Relaxed point defects in InP (F-43m)

Each is one defect in a periodic cell, named by the atoms that it adds and removes. Nearby atoms may have rearranged, and its site needn't be the most stable one. Unless it was free, the lattice is the bulk crystal's, which may come from another functional.

B in place of one In atom (BIn26P27), loosely relaxed in r2SCAN:
54
Lattice="-8.8602 0 8.8602 0 8.8602 8.8602 -8.8602 8.8602 0" pbc="T T T"
In -2.877 2.883 0.017
In -2.884 0.024 2.882
In -0.015 2.884 2.876
In -8.859 5.979 2.887
In -5.907 2.967 2.953
In -2.958 5.914 2.959
P -4.429 4.43 4.433
P -7.385 7.388 4.431
P -10.329 10.332 4.44
In -2.952 2.964 5.905
In -5.904 5.915 5.902
In -8.856 8.86 5.917
In -5.976 0.024 5.977
In -8.848 2.882 5.984
In -0.005 5.98 5.972
P -7.384 4.436 7.385
P -10.338 7.377 7.382
P -4.433 7.389 7.386
P -13.277 10.332 7.389
P -7.378 10.338 7.381
P -10.329 13.284 7.39
In -5.983 2.881 8.842
In -8.858 5.919 8.86
In -14.832 5.98 8.865
In -2.888 5.979 8.851
In -11.802 8.861 8.864
In -5.918 8.86 8.859
In -8.859 11.806 8.861
B -8.857 17.684 8.864
P -16.513 10.078 10.065
P -10.093 16.499 10.087
P -10.333 4.439 10.336
P -13.285 7.388 10.336
P -7.38 7.377 10.343
P -10.338 10.338 10.342
P -4.44 10.333 10.332
P -13.292 13.285 10.313
P -7.389 13.287 10.332
In -14.84 8.867 11.739
In -8.861 8.862 11.806
In -11.822 11.826 11.82
In -14.757 14.763 11.822
P -10.334 7.388 13.289
P -13.289 10.314 13.292
P -7.386 10.335 13.283
P -16.265 13.286 13.288
P -10.315 13.286 13.294
P -13.289 16.267 13.291
In -11.74 8.865 14.841
In -14.76 11.827 14.76
In -11.823 14.764 14.759
P -13.287 13.285 16.269
P -10.065 10.074 16.52
P -16.49 16.5 16.493

B in place of one In atom (BIn26P27, charge +2), loosely relaxed in r2SCAN:
54
Lattice="-8.8602 0 8.8602 0 8.8602 8.8602 -8.8602 8.8602 0" pbc="T T T"
In -2.911 2.937 0.104
In -0.105 2.933 2.903
In -5.883 2.94 2.98
In -2.964 5.927 2.969
In -5.689 8.619 3.172
P -4.425 4.442 4.435
P -7.433 7.378 4.433
P -10.349 10.306 4.421
In -3.143 8.624 5.717
In -8.763 2.938 5.949
In -2.971 2.934 5.887
In -5.887 5.927 5.898
In -8.88 8.888 5.93
In -5.946 11.842 5.949
In -8.863 14.759 5.994
P -7.379 4.516 7.375
P -10.351 7.39 7.368
P -4.419 7.376 7.449
P -13.297 10.306 7.368
P -7.379 10.316 7.39
P -10.337 13.221 7.382
In -5.957 2.932 8.749
In -11.79 8.888 8.838
In -8.86 5.986 8.86
In -5.924 8.885 8.891
In -8.854 11.78 8.866
In -11.724 14.758 8.859
In -5.992 14.767 8.867
B -8.859 17.455 8.862
P -16.945 10.324 9.629
P -10.096 16.396 10.097
P -10.344 4.516 10.343
P -13.29 7.38 10.284
P -10.332 10.316 10.341
P -7.373 13.229 10.348
P -13.312 13.263 10.311
P -7.365 7.385 10.356
P -4.418 10.309 10.359
In -8.853 14.768 11.73
In -11.735 17.685 11.737
In -8.832 8.885 11.796
In -11.773 11.843 11.771
In -14.757 14.754 11.821
P -10.275 7.375 13.299
P -7.366 10.311 13.304
P -13.278 10.4 13.301
P -16.265 13.264 13.27
P -10.315 13.273 13.309
P -13.292 16.238 13.29
In -11.823 14.762 14.759
In -14.845 17.686 14.845
P -13.271 13.272 16.269
P -16.484 16.396 16.485
P -9.649 10.315 16.94

B in place of one In atom (BIn26P27, charge -2), loosely relaxed in r2SCAN:
54
Lattice="-8.8602 0 8.8602 0 8.8602 8.8602 -8.8602 8.8602 0" pbc="T T T"
In -2.872 2.875 0.004
In -5.907 2.957 2.954
P -4.428 4.443 4.432
P -7.398 7.387 4.42
P -10.363 10.325 4.397
In -5.904 5.932 5.908
In -8.877 8.885 5.888
In -11.807 11.818 5.91
In -8.853 2.874 5.991
P -7.379 4.445 7.387
P -10.348 7.386 7.371
P -4.417 7.385 7.404
P -13.317 10.326 7.355
P -7.385 10.34 7.381
P -10.336 13.315 7.386
In -11.829 8.885 8.843
In -8.864 5.928 8.857
B -17.706 8.876 8.876
In -5.896 8.882 8.87
In -14.851 11.726 8.876
In -8.865 11.836 8.856
In -11.717 14.868 8.941
P -16.538 10.066 10.042
P -10.033 16.549 10.037
P -10.334 4.445 10.341
P -13.298 7.388 10.323
P -7.378 7.387 10.345
P -10.338 10.34 10.337
P -13.313 13.271 10.31
P -7.384 13.305 10.336
P -4.408 10.325 10.362
In -14.86 8.877 11.719
In -17.704 11.729 11.728
In -8.921 14.865 11.718
In -11.724 17.589 11.717
In -11.813 5.932 11.817
In -8.851 8.882 11.828
In -11.832 11.834 11.821
In -14.752 14.747 11.828
P -10.318 7.385 13.305
P -13.285 10.3 13.295
P -7.357 10.324 13.315
P -16.269 13.273 13.269
P -10.31 13.268 13.307
P -13.296 16.241 13.283
In -14.759 11.833 14.749
In -11.837 14.754 14.742
In -11.718 8.869 14.865
In -17.643 14.866 14.865
In -14.858 17.588 14.861
P -13.274 13.27 16.268
P -10.041 10.073 16.543
P -16.545 16.55 16.549
In -14.862 14.869 17.658

B in place of one In atom (BIn26P27, charge -4), loosely relaxed in r2SCAN:
54
Lattice="-8.8602 0 8.8602 0 8.8602 8.8602 -8.8602 8.8602 0" pbc="T T T"
In -2.881 2.868 0.039
In -0.043 2.857 2.878
In -5.92 3.005 2.937
P -4.427 4.483 4.426
P -7.416 7.43 4.379
P -10.448 10.293 4.371
In -8.845 2.968 5.926
In -2.937 3.002 5.916
In -5.887 6.01 5.883
In -8.89 8.929 5.865
In -8.442 14.629 6.314
P -10.351 7.383 7.341
P -7.355 4.502 7.356
P -4.383 7.419 7.424
P -13.297 10.359 7.358
P -7.39 10.363 7.379
P -10.392 13.317 7.483
In -6.296 14.654 8.454
B -8.706 0.369 8.757
In -5.923 2.962 8.845
In -11.893 8.813 8.843
In -8.869 5.937 8.855
In -5.885 8.922 8.875
In -8.917 11.8 8.903
In -11.655 14.998 9.071
P -9.898 16.816 9.899
P -16.458 10.257 10.038
P -13.411 7.235 10.178
P -10.349 4.468 10.35
P -7.351 7.375 10.342
P -13.26 13.295 10.31
P -10.356 10.227 10.36
P -4.395 10.308 10.421
P -7.468 13.309 10.366
In -14.839 8.826 11.612
In -9.023 14.991 11.63
In -11.738 17.359 11.685
In -11.806 6.031 11.819
In -11.812 11.791 11.806
In -14.747 14.708 11.841
In -8.846 8.805 11.892
P -16.237 13.144 13.193
P -10.307 13.31 13.245
P -13.223 10.191 13.252
P -7.366 10.362 13.295
P -10.158 7.223 13.431
P -13.405 16.253 13.38
In -14.695 11.763 14.693
In -11.851 14.727 14.725
In -11.597 8.804 14.864
In -14.919 17.668 14.916
P -13.193 13.16 16.226
P -10.023 10.242 16.488
P -16.581 16.804 16.603

B in place of one In atom (BIn26P27, charge -3, atomic moments summing to 0.5 μB), loosely relaxed in r2SCAN:
54
Lattice="-8.8602 0 8.8602 0 8.8602 8.8602 -8.8602 8.8602 0" pbc="T T T"
P -4.424 4.431 4.429
P -7.386 7.38 4.415
P -10.354 10.326 4.383
In -5.898 5.923 5.907
In -8.873 8.881 5.876
In -11.801 11.803 5.909
P -7.372 4.437 7.384
P -10.346 7.383 7.364
P -4.41 7.375 7.399
P -13.324 10.334 7.365
P -7.38 10.335 7.379
P -10.34 13.314 7.383
In -11.832 8.882 8.838
In -8.86 5.92 8.852
In -5.884 8.878 8.868
In -14.854 11.727 8.914
In -8.858 11.841 8.854
In -11.695 14.876 8.955
P -16.545 10.037 10.024
P -9.999 16.559 10.005
P -10.333 4.435 10.335
P -13.294 7.378 10.321
P -7.372 7.383 10.344
P -10.335 10.339 10.334
P -13.305 13.284 10.307
P -7.373 13.306 10.336
P -4.388 10.319 10.357
In -14.856 8.879 11.711
In -17.676 11.723 11.714
In -8.927 14.873 11.7
In -11.696 17.556 11.7
In -11.809 5.92 11.811
In -8.846 8.88 11.83
In -11.828 11.842 11.819
In -5.905 11.8 11.807
In -14.739 14.747 11.84
P -10.319 7.377 13.301
P -13.285 10.302 13.287
P -7.356 10.321 13.323
P -16.272 13.28 13.272
P -10.303 13.273 13.302
P -13.295 16.265 13.288
In -14.756 11.839 14.747
In -11.843 14.749 14.729
In -11.719 8.87 14.857
In -8.875 11.731 14.856
In -17.641 14.867 14.876
In -14.867 17.572 14.882
P -13.267 13.269 16.266
P -10.026 10.041 16.539
P -16.558 16.55 16.562
In -14.866 14.869 17.639
In -11.718 11.722 17.688
B -17.7 17.702 17.715

B in place of one In atom (BIn26P27, charge -1, atomic moments summing to 0.5 μB), loosely relaxed in r2SCAN:
54
Lattice="-8.8602 0 8.8602 0 8.8602 8.8602 -8.8602 8.8602 0" pbc="T T T"
In -2.875 2.875 0.015
B -8.849 8.841 0.009
In -0.001 2.875 2.874
In -5.909 2.963 2.954
P -4.429 4.437 4.431
P -7.393 7.388 4.425
P -10.351 10.329 4.416
In -2.949 2.963 5.908
In -5.904 5.925 5.903
In -8.87 8.876 5.901
In -8.848 2.877 5.986
P -7.383 4.442 7.385
P -10.344 7.382 7.374
P -4.426 7.387 7.395
P -13.299 10.33 7.368
P -7.382 10.339 7.382
P -10.333 13.304 7.388
In -5.985 2.874 8.855
In -8.862 5.924 8.858
In -11.816 8.875 8.85
In -5.905 8.874 8.867
In -8.862 11.823 8.859
In -11.736 14.854 8.898
P -16.521 10.075 10.056
P -10.071 16.521 10.069
P -10.334 4.441 10.339
P -13.291 7.389 10.328
P -7.378 7.382 10.344
P -10.338 10.34 10.339
P -13.304 13.279 10.311
P -7.386 13.299 10.335
P -4.423 10.329 10.353
In -14.849 8.872 11.73
In -8.893 14.852 11.735
In -11.738 17.657 11.733
In -11.815 5.924 11.818
In -8.854 8.874 11.817
In -11.826 11.832 11.82
In -14.753 14.758 11.826
P -10.324 7.387 13.297
P -13.286 10.308 13.294
P -7.369 10.329 13.301
P -16.266 13.279 13.278
P -10.313 13.277 13.303
P -13.294 16.255 13.288
In -11.833 14.761 14.749
In -14.759 11.831 14.756
In -17.683 14.852 14.846
In -14.844 17.659 14.845
In -11.729 8.867 14.853
P -13.278 13.277 16.27
P -10.053 10.073 16.53
P -16.509 16.52 16.511
In -14.845 14.853 17.69
